Relaxed point defects in Be2Ge2AsP3 (C2)

Each is one defect in a periodic cell, named by the atoms that it adds and removes. Nearby atoms may have rearranged, and its site needn't be the most stable one. Unless it was free, the lattice is the bulk crystal's, which may come from another functional.

One P vacancy (As6Be12Ge12P17, charge +1), loosely relaxed in r2SCAN:
47
Lattice="3.5368 -7.8521 4.6881 3.5368 7.8521 4.6881 -4.6654 0 9.3873" pbc="T T T"
P 1.091 1.349 3.63
Be -0.522 -0.02 4.081
As 3.533 -6.644 4.738
Be 1.633 -2.484 5.065
Be 1.746 2.589 5.278
P 0.051 -1.282 5.783
P 0.094 3.928 5.771
Ge 4.123 5.287 6.446
Ge 4.123 0.076 6.469
Ge 3.913 -5.094 6.561
P 2.368 1.49 7.031
P 2.368 6.695 7.033
Ge 0.829 -5.09 7.496
Ge 0.618 0.074 7.595
Ge 0.617 5.286 7.622
P -1.115 -3.903 8.299
P 4.694 -1.273 8.283
P -1.215 1.336 8.322
P 4.644 3.923 8.29
Be -2.847 -0.016 8.785
Be 2.991 2.587 8.786
Be 3.112 -2.466 9.016
As 1.212 -6.644 9.324
As 1.193 -1.433 9.379
As 1.168 3.78 9.416
Be -0.603 -2.654 9.987
Be 5.264 -0.019 9.986
Be -0.665 2.587 10.013
P -2.26 -1.29 10.432
P 3.647 1.348 10.433
Ge 1.788 -5.196 11.158
Ge 1.824 0.068 11.191
Ge 1.788 5.284 11.197
P 0.036 -3.765 11.725
P 0.034 1.467 11.726
P 0.038 6.742 11.724
Ge -1.713 -5.199 12.291
Ge -1.754 0.066 12.261
Ge -1.711 5.286 12.257
P 2.332 -1.29 13.017
Be 0.737 2.588 13.44
Be 0.675 -2.653 13.464
As -1.094 3.781 14.037
As -1.125 -1.437 14.076
Be 2.924 -0.015 14.665
P 1.29 1.334 15.125
P 1.187 -3.899 15.154

One P vacancy (As6Be12Ge12P17, charge -1), loosely relaxed in r2SCAN:
47
Lattice="3.5368 -7.8521 4.6881 3.5368 7.8521 4.6881 -4.6654 0 9.3873" pbc="T T T"
P 1.129 1.337 3.605
Be -0.542 0.033 4.061
As 3.536 -1.526 4.741
As 3.51 3.782 4.66
As 3.564 -6.555 4.832
Be 1.611 -2.571 5.183
Be 1.724 2.563 5.28
P 0.021 -1.281 5.757
P 0.09 3.915 5.76
Ge 4.129 0.043 6.481
Ge 4.12 5.277 6.456
Ge 3.989 -4.846 6.664
P 2.369 1.462 7.031
P 2.369 6.698 7.032
Ge 0.752 -4.861 7.387
Ge 0.609 0.046 7.583
Ge 0.62 5.277 7.612
P 4.725 -1.272 8.31
P -1.197 1.334 8.311
P 4.651 3.909 8.301
Be -2.88 0.036 8.819
Be 3.013 2.56 8.784
Be 3.132 -2.549 8.9
As 1.186 -6.561 9.234
As 1.193 -1.517 9.326
As 1.231 3.781 9.406
Be -0.647 -2.677 9.968
Be 5.288 0.036 10.004
Be -0.576 2.575 10.004
P -2.264 -1.298 10.448
P -2.193 3.914 10.443
P 3.603 1.327 10.454
Ge 1.78 -5.206 11.128
Ge 1.82 0.017 11.135
Ge 1.755 5.293 11.221
P 0.034 -3.776 11.724
P 0.033 1.4 11.729
P 0.039 6.786 11.726
Ge -1.676 5.294 12.233
Ge -1.705 -5.212 12.321
Ge -1.758 0.018 12.316
P 2.335 -1.294 13.001
P 2.273 3.912 13.007
Be 0.718 -2.677 13.483
Be 0.652 2.577 13.452
Be 2.957 0.036 14.634
P 1.27 1.33 15.136

One As vacancy (As5Be12Ge12P18, charge +1), loosely relaxed in r2SCAN:
47
Lattice="3.5368 -7.8521 4.6881 3.5368 7.8521 4.6881 -4.6654 0 9.3873" pbc="T T T"
P 1.09 1.378 3.456
P 1.14 -3.872 3.689
Be -0.51 0.034 4.069
As 3.537 -1.4 4.688
As 3.537 3.773 4.689
Be 1.688 2.626 5.244
Be 1.709 -2.565 5.316
P 0.059 -1.23 5.749
Ge 4.042 -5.184 6.19
Ge 4.125 0.101 6.483
Ge 4.155 5.259 6.48
P 2.367 -3.747 6.991
P 2.343 1.507 7.009
P 2.405 6.707 7.048
Ge 0.621 -5.155 7.592
Ge 0.605 0.066 7.605
Ge 0.599 5.308 7.598
P -1.194 -3.879 8.319
P 4.671 -1.27 8.298
P -1.226 1.365 8.339
Be -2.658 -0.172 8.688
Be 3.023 -2.641 8.757
Be 3.016 2.637 8.753
As 1.204 -6.658 9.38
As 1.205 -1.452 9.378
As 1.204 3.814 9.383
Be -0.619 -2.634 9.999
Be -0.607 2.637 10.015
Be 5.062 -0.181 10.074
P 3.602 -3.878 10.44
P 3.631 1.358 10.423
P -2.267 -1.265 10.461
Ge 1.787 -5.151 11.167
Ge 1.8 0.063 11.156
Ge 1.812 5.31 11.165
P 0.007 6.709 11.716
P 0.037 -3.743 11.767
P 0.064 1.505 11.757
Ge -1.717 0.1 12.279
Ge -1.742 5.259 12.283
Ge -1.628 -5.181 12.572
P 2.35 -1.232 13.01
Be 0.7 -2.565 13.447
Be 0.721 2.626 13.526
Be 2.918 0.032 14.693
P 1.272 -3.87 15.072
P 1.32 1.376 15.308

One As vacancy (As5Be12Ge12P18, charge -1), loosely relaxed in r2SCAN:
47
Lattice="3.5368 -7.8521 4.6881 3.5368 7.8521 4.6881 -4.6654 0 9.3873" pbc="T T T"
P 1.199 -3.93 3.628
P 1.15 1.392 3.666
Be -0.486 0.04 4.103
As 3.536 3.818 4.686
Be 1.731 -2.652 5.305
Be 1.734 2.635 5.325
P 0.08 -1.258 5.76
Ge 4.053 -5.466 6.255
Ge 4.142 0.103 6.431
Ge 4.161 5.276 6.502
P 2.437 -3.79 7.002
P 2.418 6.759 7.034
P 2.37 1.501 7.062
Ge 0.645 -5.108 7.602
Ge 0.605 0.077 7.606
Ge 0.615 5.346 7.582
P -1.212 -3.861 8.32
P 4.688 -1.219 8.298
P -1.232 1.401 8.324
Be 3.033 -2.626 8.734
Be -2.758 -0.046 8.732
Be 3.042 2.663 8.771
As 1.204 -6.643 9.382
As 1.203 -1.445 9.379
As 1.207 3.848 9.382
Be -0.632 -2.62 10.024
Be 5.157 -0.063 10.035
Be -0.631 2.669 9.995
P 3.619 -3.86 10.44
P 3.641 1.394 10.44
P -2.287 -1.215 10.463
Ge 1.762 -5.104 11.16
Ge 1.802 0.075 11.156
Ge 1.796 5.349 11.181
P 0.037 1.5 11.699
P -0.005 6.766 11.732
P -0.034 -3.786 11.757
Ge -1.734 0.103 12.33
Ge -1.749 5.284 12.261
Ge -1.63 -5.471 12.507
P 2.33 -1.258 13.002
Be 0.673 2.634 13.439
Be 0.678 -2.648 13.457
As -1.128 -1.446 14.074
Be 2.894 0.04 14.661
P 1.215 -3.922 15.135
P 1.257 1.391 15.095

One Be vacancy (As6Be11Ge12P18, charge -2), loosely relaxed in r2SCAN:
47
Lattice="3.5368 -7.8521 4.6881 3.5368 7.8521 4.6881 -4.6654 0 9.3873" pbc="T T T"
P 1.114 -3.874 3.62
P 1.086 1.309 3.628
As 3.537 -6.654 4.703
As 3.524 -1.418 4.675
As 3.533 3.803 4.699
Be 1.694 -2.598 5.32
Be 1.713 2.598 5.267
P 0.041 -1.233 5.714
Ge 4.155 -5.171 6.52
Ge 4.135 0.067 6.476
Ge 4.069 5.355 6.486
P 2.364 -3.752 7.031
P 2.363 1.478 7.031
P 2.347 6.766 7.106
Ge 0.628 5.309 7.549
Ge 0.617 -5.194 7.648
Ge 0.597 0.033 7.566
P -1.21 -3.896 8.336
P 4.67 -1.272 8.325
P -1.199 1.35 8.32
Be 3.009 -2.628 8.771
Be -2.856 0.009 8.779
Be 3.004 2.623 8.768
As 1.345 -6.753 9.326
As 1.205 -1.426 9.391
As 1.204 3.822 9.377
Be -0.62 -2.611 10.003
Be 5.268 -0.02 10.015
Be -0.599 2.631 9.986
P 3.584 -3.917 10.434
P 3.621 1.36 10.44
P -2.272 -1.261 10.456
Ge 1.76 -5.211 11.127
Ge 1.813 0.08 11.171
Ge 1.844 5.317 11.18
P 0.034 -3.745 11.736
P 0.051 1.49 11.722
P 0.049 6.722 11.725
Ge -1.73 -5.155 12.295
Ge -1.749 0.121 12.287
Ge -1.71 5.304 12.286
P 2.34 -1.27 13.006
Be 0.677 -2.595 13.46
Be 0.679 2.618 13.471
Be 2.982 0.022 14.661
P 1.279 -3.87 15.12
P 1.296 1.34 15.132

One Be vacancy (As6Be11Ge12P18, charge -1, atomic moments summing to 0.6 μB), loosely relaxed in r2SCAN:
47
Lattice="3.5368 -7.8521 4.6881 3.5368 7.8521 4.6881 -4.6654 0 9.3873" pbc="T T T"
P 1.111 -3.869 3.622
P 1.058 1.378 3.641
As 3.526 -6.66 4.7
As 3.518 -1.428 4.67
As 3.538 3.807 4.695
Be 1.682 -2.593 5.31
Be 1.714 2.61 5.293
P 0.025 -1.201 5.707
Ge 4.13 -5.15 6.492
Ge 4.153 0.062 6.46
Ge 4.061 5.352 6.492
P 2.356 -3.727 7.025
P 2.378 1.477 7.031
P 2.336 6.777 7.106
Ge 0.628 -5.19 7.623
Ge 0.61 0.029 7.575
Ge 0.628 5.309 7.563
P -1.208 -3.905 8.347
P 4.674 -1.269 8.311
P -1.189 1.348 8.327
Be 3.009 -2.621 8.77
Be -2.853 0.007 8.779
Be 3.007 2.617 8.767
As 1.391 -6.752 9.311
As 1.202 -1.427 9.399
As 1.203 3.815 9.38
Be -0.62 -2.617 10.004
Be 5.251 -0.029 10.012
Be -0.608 2.624 9.993
P 3.6 -3.892 10.436
P 3.604 1.356 10.439
P -2.285 -1.262 10.456
Ge 1.799 -5.209 11.139
Ge 1.789 0.08 11.181
Ge 1.859 5.298 11.179
P 0.037 -3.757 11.721
P 0.012 1.492 11.736
P 0.072 6.714 11.73
Ge -1.728 -5.158 12.295
Ge -1.79 0.098 12.298
Ge -1.707 5.304 12.285
P 2.338 -1.273 13.01
Be 0.678 -2.618 13.451
Be 0.681 2.608 13.471
Be 2.998 -0.03 14.665
P 1.284 -3.866 15.122
P 1.33 1.345 15.123

One Ge vacancy (As6Be12Ge11P18, charge -4), loosely relaxed in r2SCAN:
47
Lattice="3.5368 -7.8521 4.6881 3.5368 7.8521 4.6881 -4.6654 0 9.3873" pbc="T T T"
P 1.064 1.381 3.515
P 1.162 -3.896 3.62
Be -0.499 0.03 4.075
As 3.488 3.815 4.648
As 3.63 -6.496 4.926
Be 1.694 2.534 5.229
Be 1.718 -2.638 5.363
P 0.055 -1.253 5.731
Ge 4.138 0.039 6.465
Ge 4.14 5.285 6.456
P 2.436 -3.818 6.98
P 2.385 1.483 7.027
P 2.378 6.721 7.016
Ge 0.66 -5.057 7.563
Ge 0.605 0.074 7.582
Ge 0.623 5.289 7.568
P 4.684 -1.287 8.308
P -1.202 1.358 8.34
Be 2.998 -2.653 8.682
Be -2.913 0.048 8.827
Be 3.047 2.626 8.769
As 1.189 -6.644 9.345
As 1.218 -1.442 9.372
As 1.233 3.797 9.378
Be 5.355 0.033 9.937
Be -0.62 -2.628 9.999
Be -0.63 2.687 10.008
P 3.608 -3.911 10.407
P 3.638 1.363 10.443
P -2.25 -1.26 10.468
Ge 1.791 -5.171 11.164
Ge 1.797 0.101 11.161
Ge 1.782 5.328 11.188
P 0.026 -3.771 11.738
P -0.001 1.477 11.727
P 0.047 6.772 11.767
Ge -1.726 5.272 12.153
Ge -1.681 -5.278 12.389
Ge -1.817 0.098 12.365
P 2.343 -1.274 12.994
P 2.282 3.949 13.023
Be 0.737 -2.662 13.5
Be 0.632 2.623 13.454
As -1.104 -1.477 14.071
Be 2.934 0.014 14.681
P 1.21 -3.938 15.137
P 1.263 1.357 15.122

One Ge vacancy (As6Be12Ge11P18, charge -2, atomic moments summing to 1.1 μB), loosely relaxed in r2SCAN:
47
Lattice="3.5368 -7.8521 4.6881 3.5368 7.8521 4.6881 -4.6654 0 9.3873" pbc="T T T"
P 1.074 1.412 3.505
P 1.122 -3.895 3.599
Be -0.47 0.027 4.078
As 3.513 3.783 4.657
As 3.633 -6.349 4.995
Be 1.702 2.531 5.241
Be 1.722 -2.648 5.296
P 0.065 -1.269 5.74
Ge 4.136 5.293 6.442
Ge 4.132 0.047 6.469
P 2.393 -3.797 6.963
P 2.373 1.482 7.036
P 2.392 6.728 7.03
Ge 0.646 -5.137 7.572
Ge 0.609 0.062 7.581
Ge 0.622 5.302 7.567
P -1.221 -3.898 8.321
P 4.704 -1.255 8.324
P -1.216 1.343 8.322
Be 3.058 -2.672 8.701
Be -2.92 0.063 8.849
Be 3.015 2.615 8.774
As 1.208 -6.673 9.365
As 1.218 -1.465 9.351
As 1.191 3.822 9.393
Be -0.616 -2.626 9.981
Be 5.352 0.065 9.99
Be -0.631 2.601 10.008
P 3.621 -3.915 10.422
P 3.625 1.343 10.435
P -2.257 -1.248 10.457
Ge 1.785 -5.164 11.16
Ge 1.799 0.056 11.157
Ge 1.782 5.333 11.194
P 0.015 -3.757 11.716
P 0.016 1.45 11.728
P 0.015 6.764 11.775
Ge -1.742 5.259 12.212
Ge -1.819 0.105 12.347
Ge -1.705 -5.234 12.364
P 2.347 -1.28 13.005
Be 0.669 2.604 13.45
Be 0.692 -2.644 13.46
As -1.12 -1.455 14.063
Be 2.929 0.003 14.688
P 1.278 -3.912 15.071
P 1.271 1.348 15.137

One Ge vacancy (As6Be12Ge11P18, charge -3, atomic moments summing to 0.6 μB), loosely relaxed in r2SCAN:
47
Lattice="3.5368 -7.8521 4.6881 3.5368 7.8521 4.6881 -4.6654 0 9.3873" pbc="T T T"
P 1.063 1.392 3.499
P 1.144 -3.899 3.609
Be -0.478 0.017 4.075
As 3.612 -6.432 4.976
Be 1.7 2.532 5.224
Be 1.726 -2.641 5.321
P 0.062 -1.264 5.741
Ge 4.139 5.283 6.45
Ge 4.132 0.042 6.464
P 2.428 -3.781 6.971
P 2.375 1.485 7.03
P 2.383 6.716 7.022
Ge 0.676 -5.115 7.555
Ge 0.601 0.073 7.585
Ge 0.619 5.294 7.571
P -1.215 -3.905 8.324
P 4.692 -1.277 8.311
P -1.222 1.357 8.34
Be 3.034 -2.656 8.699
Be -2.93 0.052 8.842
Be 3.026 2.622 8.773
As 1.208 -6.662 9.358
As 1.214 -1.451 9.364
As 1.199 3.805 9.392
Be 5.362 0.026 9.949
Be -0.616 -2.631 9.995
Be -0.659 2.653 10.018
P 3.616 -3.915 10.415
P 3.642 1.346 10.425
P -2.256 -1.255 10.458
Ge 1.786 -5.163 11.166
Ge 1.805 0.084 11.158
Ge 1.783 5.326 11.193
P 0.017 -3.765 11.735
P 0.004 1.466 11.719
P 0.045 6.779 11.775
Ge -1.721 5.282 12.179
Ge -1.819 0.102 12.35
Ge -1.691 -5.272 12.385
P 2.345 -1.271 12.999
Be 0.659 2.611 13.445
Be 0.716 -2.648 13.484
As -1.156 3.804 14.031
As -1.112 -1.461 14.059
Be 2.934 0.012 14.686
P 1.207 -3.9 15.132
P 1.265 1.352 15.127

One Ge vacancy (As6Be12Ge11P18, charge -1, atomic moments summing to 0.5 μB), loosely relaxed in r2SCAN:
47
Lattice="3.5368 -7.8521 4.6881 3.5368 7.8521 4.6881 -4.6654 0 9.3873" pbc="T T T"
P 1.077 1.41 3.518
Be -0.46 0.018 4.072
As 3.59 -6.237 5.087
Be 1.703 2.527 5.242
Be 1.722 -2.651 5.268
P 0.064 -1.268 5.742
Ge 4.123 5.292 6.43
Ge 4.134 0.046 6.479
P 2.381 -3.835 6.901
P 2.369 1.484 7.039
P 2.389 6.731 7.025
Ge 0.637 -5.174 7.556
Ge 0.598 0.064 7.576
Ge 0.619 5.303 7.564
P -1.217 -3.906 8.329
P 4.703 -1.265 8.331
P -1.227 1.371 8.336
P 4.647 3.972 8.275
Be 3.084 -2.721 8.664
Be 3.017 2.613 8.767
Be -2.89 0.058 8.861
As 1.205 -1.488 9.32
As 1.212 -6.678 9.366
As 1.192 3.83 9.398
Be -0.619 -2.638 9.978
Be 5.345 0.056 9.997
Be -0.629 2.597 10.024
P 3.618 -3.916 10.418
P 3.617 1.336 10.416
P -2.263 -1.231 10.464
Ge 1.801 0.031 11.14
Ge 1.776 -5.159 11.155
Ge 1.794 5.327 11.207
P 0.008 -3.746 11.717
P 0.019 1.435 11.723
P 0.023 6.784 11.788
Ge -1.726 5.272 12.221
Ge -1.715 -5.214 12.378
Ge -1.82 0.107 12.361
P 2.35 -1.271 13.005
Be 0.69 -2.643 13.457
Be 0.675 2.581 13.452
As -1.145 3.78 14.031
As -1.112 -1.454 14.067
Be 2.93 0.002 14.696
P 1.314 -3.878 15.069
P 1.277 1.349 15.158

One interstitial P atom (As6Be12Ge12P19, charge +1), loosely relaxed in r2SCAN:
49
Lattice="3.5368 -7.8521 4.6881 3.5368 7.8521 4.6881 -4.6654 0 9.3873" pbc="T T T"
P 1.107 1.353 3.64
Be -0.522 0.014 4.09
As 3.501 -6.518 4.716
As 3.523 -1.41 4.701
As 3.514 3.781 4.7
Be 1.725 -2.605 5.33
Be 1.707 2.63 5.294
P 0.081 -1.25 5.744
Ge 4.146 0.1 6.466
Ge 4.091 -5.057 6.576
Ge 4.03 5.131 6.628
P 2.397 1.514 7.032
P 2.328 -3.668 7.104
P 2.375 6.69 7.079
Ge 0.604 -5.153 7.596
Ge 0.665 0.069 7.557
Ge 0.604 5.306 7.637
P -0.861 1.76 8.121
P -1.209 -3.897 8.333
P 4.663 -1.215 8.319
P 4.644 3.861 8.449
Be 2.992 -2.5 8.789
Be 3.014 2.536 8.827
Be -3.026 -0.678 8.936
As 1.211 -6.652 9.377
As 1.146 -1.385 9.415
As 1.266 3.82 9.44
P -2.344 1.135 9.487
Be -0.605 -2.66 10.005
Be 5.29 -0.077 10.022
Be -0.558 2.741 10.107
P 3.661 -3.772 10.383
P 3.652 1.308 10.467
P -2.344 -1.566 10.652
Ge 1.807 -4.991 10.998
Ge 1.812 0.072 11.215
Ge 1.849 5.319 11.192
P 0.011 6.667 11.697
P 0.059 -3.695 11.75
P 0.055 1.486 11.751
Ge -1.725 -5.106 12.235
Ge -1.753 0.067 12.269
Ge -1.765 5.312 12.316
P 2.335 -1.265 13.061
Be 0.672 -2.579 13.509
Be 0.674 2.629 13.472
Be 2.942 0.039 14.705
P 1.295 1.369 15.123
P 1.261 -3.845 15.177

One interstitial P atom (As6Be12Ge12P19, charge +3), loosely relaxed in r2SCAN:
49
Lattice="3.5368 -7.8521 4.6881 3.5368 7.8521 4.6881 -4.6654 0 9.3873" pbc="T T T"
P 1.167 1.39 3.524
P 1.159 -3.894 3.629
Be -0.55 -0.168 4.274
Be 1.756 -2.626 5.287
Be 1.681 2.621 5.343
P 0.109 -1.33 5.852
Ge 4.253 -4.989 6.363
Ge 4.143 0.076 6.446
Ge 4.253 5.212 6.415
P 2.395 -3.718 7.032
P 2.383 1.484 7.019
P 2.402 6.542 7.038
P 2.551 -6.951 7.142
Ge 0.544 -5.07 7.587
Ge 0.641 0.08 7.632
Ge 0.504 5.247 7.654
P 4.69 -1.273 8.274
P -1.176 1.353 8.331
P -1.25 -3.852 8.355
Be 3.051 2.626 8.715
Be 3.038 -2.596 8.77
Be -2.78 -0.028 8.751
As 1.135 -6.619 9.4
As 1.23 -1.449 9.381
As 1.253 3.77 9.406
Be 5.266 -0.017 9.901
Be -0.573 -2.622 9.999
Be -0.572 2.617 9.99
P 3.615 -3.864 10.43
P -2.217 -1.279 10.409
P 3.597 1.385 10.439
Ge 1.797 0.073 11.143
Ge 1.839 -5.147 11.206
Ge 1.779 5.292 11.188
P 0.053 -3.759 11.717
P 0.037 1.489 11.716
P 0.062 6.737 11.727
Ge -1.722 -5.158 12.238
Ge -1.685 0.021 12.26
Ge -1.677 5.326 12.281
P 2.309 -1.235 12.999
Be 0.682 -2.584 13.416
Be 0.674 2.6 13.448
As -1.011 -6.625 14.035
As -1.158 3.747 14.022
As -1.126 -1.446 14.072
Be 2.896 -0.048 14.695
P 1.396 -3.784 15.067
P 1.296 1.346 15.108

One interstitial P atom (As6Be12Ge12P19, charge -1), loosely relaxed in r2SCAN:
49
Lattice="3.5368 -7.8521 4.6881 3.5368 7.8521 4.6881 -4.6654 0 9.3873" pbc="T T T"
P 1.103 -3.912 3.72
P 1.03 1.41 3.681
Be -0.567 0.03 4.106
As 3.536 -6.672 4.714
As 3.524 -1.359 4.735
As 3.418 3.746 4.666
Be 1.708 -2.556 5.317
Be 1.617 2.654 5.314
P 0.058 -1.223 5.754
Ge 4.125 -5.133 6.481
Ge 4.125 0.132 6.517
Ge 3.932 5.166 6.566
P 2.393 -3.698 7.014
P 2.328 1.535 7.04
P 2.325 6.751 7.076
Ge 0.618 -5.119 7.522
Ge 0.579 0.108 7.614
Ge 0.555 5.363 7.617
P -1.116 -3.791 8.346
P 4.702 -1.232 8.325
P -1.268 1.387 8.351
Be 3.096 -2.569 8.715
Be -2.919 -0.009 8.724
Be 2.985 2.61 8.801
As 1.316 -1.409 9.342
As 1.193 -6.579 9.357
As 1.182 3.826 9.385
P -2.731 -1.913 9.857
Be -0.551 -2.511 10.021
Be 5.274 0.007 10.001
Be -0.625 2.653 10.038
P 3.594 -3.785 10.429
P 3.633 1.339 10.409
P -1.359 -0.424 10.479
Ge 1.808 -5.078 11.157
Ge 1.791 0.137 11.17
Ge 1.79 5.347 11.168
P 0.012 6.781 11.614
P 0.016 -3.673 11.74
P 0.161 1.704 11.839
Ge -1.714 -5.126 12.322
Ge -1.71 5.348 12.276
Ge -1.64 0.363 12.52
P 2.284 -1.206 13.016
Be 0.65 -2.558 13.481
Be 0.756 2.791 13.561
Be 2.907 0.086 14.616
P 1.267 -3.851 15.131
P 1.271 1.425 15.158

One interstitial P atom (As6Be12Ge12P19, charge -3), loosely relaxed in r2SCAN:
49
Lattice="3.5368 -7.8521 4.6881 3.5368 7.8521 4.6881 -4.6654 0 9.3873" pbc="T T T"
P 1.14 -3.852 3.633
P 1.088 1.355 3.583
Be -0.508 -0.037 4.101
Be 1.711 2.647 5.227
Be 1.773 -2.593 5.287
P 0.207 -1.247 5.749
Ge 3.981 -5.171 6.397
Ge 4.151 0.074 6.46
Ge 4.111 5.307 6.452
P 2.297 -3.707 7.043
P 2.458 1.574 6.985
P 2.346 6.706 7.025
Ge -1.498 -2.02 7.163
Ge 0.739 0.132 7.545
Ge 0.599 5.223 7.506
Ge 0.615 -5.198 7.591
P 4.516 -1.31 8.328
P -1.186 1.237 8.268
P -1.133 -3.972 8.404
Be -2.402 -0.464 8.511
Be 2.885 -2.611 8.756
Be 3.084 2.611 8.76
As 1.121 3.609 9.176
As 1.205 -6.731 9.378
As 1.15 -1.406 9.388
Be -0.711 2.542 9.895
Be 5.203 -0.051 9.952
Be -0.569 -2.719 10.062
P 3.551 -3.915 10.321
P 3.611 1.311 10.423
P -2.215 -1.351 10.453
P 0.341 5.293 10.531
Ge 1.796 -5.22 11.16
Ge 1.771 0.052 11.193
P 0.007 1.523 11.674
P 0.072 -3.788 11.782
Ge -1.757 5.379 12.192
Ge -1.759 -5.176 12.274
Ge -1.743 0.089 12.257
P 2.371 -1.289 13.064
Be 0.614 2.706 13.39
Be 0.707 -2.635 13.482
As -1.139 -6.797 13.966
As -1.092 -1.427 14.039
As -1.17 3.872 13.994
Be 2.852 0.084 14.686
P 1.203 1.459 15.034
P 1.183 -3.945 15.128
P 2.926 -0.501 16.735

One interstitial P atom (As6Be12Ge12P19, charge +2, atomic moments summing to 0.5 μB), loosely relaxed in r2SCAN:
49
Lattice="3.5368 -7.8521 4.6881 3.5368 7.8521 4.6881 -4.6654 0 9.3873" pbc="T T T"
P 1.147 -3.895 3.632
P 1.201 1.393 3.588
Be -0.52 -0.005 4.319
As 3.536 -1.437 4.687
Be 1.751 -2.622 5.292
Be 1.709 2.645 5.353
P 0.111 -1.313 5.822
Ge 4.244 -4.999 6.402
Ge 4.13 0.087 6.446
Ge 4.248 5.215 6.419
P 2.746 -7.128 6.957
P 2.387 -3.729 7.029
P 2.372 1.489 7.032
P 2.397 6.507 7.028
Ge 0.615 -5.162 7.592
Ge 0.627 0.075 7.627
Ge 0.485 5.247 7.65
P -1.196 -3.889 8.338
P 4.663 -1.295 8.256
P -1.188 1.358 8.331
Be 3.024 2.638 8.731
Be 3.013 -2.615 8.771
Be -2.796 -0.021 8.76
As 1.163 -6.647 9.442
As 1.218 -1.448 9.383
As 1.232 3.784 9.406
Be 5.169 0.007 9.837
Be -0.587 -2.62 9.986
Be -0.579 2.614 9.992
P 3.596 -3.88 10.437
P -2.223 -1.266 10.422
P 3.566 1.37 10.415
Ge 1.782 0.075 11.144
Ge 1.794 -5.144 11.204
Ge 1.801 5.29 11.194
P 0.048 -3.72 11.729
P 0.039 1.493 11.719
P 0.065 6.727 11.734
Ge -1.722 -5.129 12.231
Ge -1.684 0.044 12.275
Ge -1.68 5.322 12.283
P 2.312 -1.215 13.012
Be 0.685 -2.567 13.435
Be 0.693 2.606 13.445
As -1.036 -6.632 14.015
As -1.136 3.749 14.031
Be 2.912 -0.011 14.711
P 1.386 -3.796 15.074
P 1.286 1.35 15.118

One interstitial As atom (As7Be12Ge12P18, charge +1), loosely relaxed in r2SCAN:
49
Lattice="3.5368 -7.8521 4.6881 3.5368 7.8521 4.6881 -4.6654 0 9.3873" pbc="T T T"
P 1.106 1.351 3.649
P 1.115 -3.998 3.774
Be -0.522 0.013 4.092
As 3.461 -6.544 4.732
As 3.526 -1.418 4.709
As 3.513 3.783 4.699
Be 1.725 -2.605 5.338
Be 1.706 2.637 5.295
P 0.089 -1.237 5.751
Ge 4.172 0.108 6.457
Ge 4.081 -5.076 6.574
Ge 4.013 5.119 6.645
P 2.433 1.521 7.022
P 2.327 -3.672 7.107
P 2.366 6.69 7.085
Ge 0.701 0.089 7.545
Ge 0.6 -5.155 7.596
Ge 0.596 5.308 7.635
P -0.732 1.839 8.079
P -1.207 -3.888 8.334
P 4.658 -1.21 8.314
Be 2.986 -2.49 8.782
Be 3.021 2.533 8.829
Be -3.149 -0.724 8.927
As 1.211 -6.657 9.373
As 1.133 -1.377 9.409
As 1.282 3.838 9.443
As -2.26 1.066 9.504
Be -0.621 -2.65 10.005
Be 5.265 -0.083 10.029
Be -0.529 2.786 10.129
P 3.656 -3.759 10.369
P 3.636 1.304 10.472
P -2.377 -1.569 10.647
Ge 1.806 -4.992 10.986
Ge 1.803 0.069 11.217
Ge 1.859 5.335 11.198
P 0.052 -3.7 11.748
P -0.009 6.651 11.673
P 0.056 1.488 11.762
Ge -1.722 -5.12 12.245
Ge -1.755 0.062 12.284
Ge -1.779 5.306 12.312
P 2.326 -1.269 13.059
Be 0.669 -2.589 13.506
Be 0.678 2.639 13.475
Be 2.941 0.037 14.692
P 1.312 1.376 15.115
P 1.246 -3.854 15.18

One interstitial As atom (As7Be12Ge12P18, charge +3), loosely relaxed in r2SCAN:
49
Lattice="3.5368 -7.8521 4.6881 3.5368 7.8521 4.6881 -4.6654 0 9.3873" pbc="T T T"
P 1.143 1.306 3.63
Be -0.49 -0.031 4.031
As 3.497 -6.754 4.653
As 3.523 3.742 4.69
Be 1.703 -2.771 5.146
Be 1.732 2.567 5.293
P 0.018 -1.27 5.786
P 0.092 3.877 5.837
Ge 4.24 -5.285 6.419
Ge 4.276 0.179 6.408
Ge 4.116 5.271 6.438
P 2.368 -3.996 7.032
As 2.377 -1.656 7.038
P 2.373 1.46 7.035
P 2.368 6.675 7.034
Ge 0.621 5.27 7.632
Ge 0.498 -5.285 7.651
Ge 0.468 0.173 7.652
P 4.644 3.878 8.233
P 4.723 -1.268 8.276
P -1.314 1.387 8.382
Be -2.889 -0.058 8.772
Be 3.005 2.569 8.779
Be 3.03 -2.767 8.932
As 1.241 -6.752 9.416
As 1.094 -1.431 9.431
As 1.214 3.742 9.38
Be -0.674 -2.698 10.015
Be 5.226 -0.03 10.041
Be -0.593 2.596 10.023
P -2.27 -1.31 10.43
P 3.594 1.306 10.439
P -2.23 3.934 10.436
Ge 1.76 -5.198 11.177
Ge 1.813 0.044 11.215
Ge 1.773 5.234 11.168
P 0.036 -3.768 11.729
P 0.036 1.441 11.727
P 0.037 6.676 11.727
Ge -1.739 0.045 12.242
Ge -1.687 -5.196 12.282
Ge -1.695 5.232 12.286
P 2.342 -1.311 13.026
P 2.302 3.935 13.019
Be 0.744 -2.697 13.446
Be 0.665 2.598 13.435
As -1.022 -1.431 14.024
Be 2.96 -0.058 14.685
P 1.394 1.394 15.073
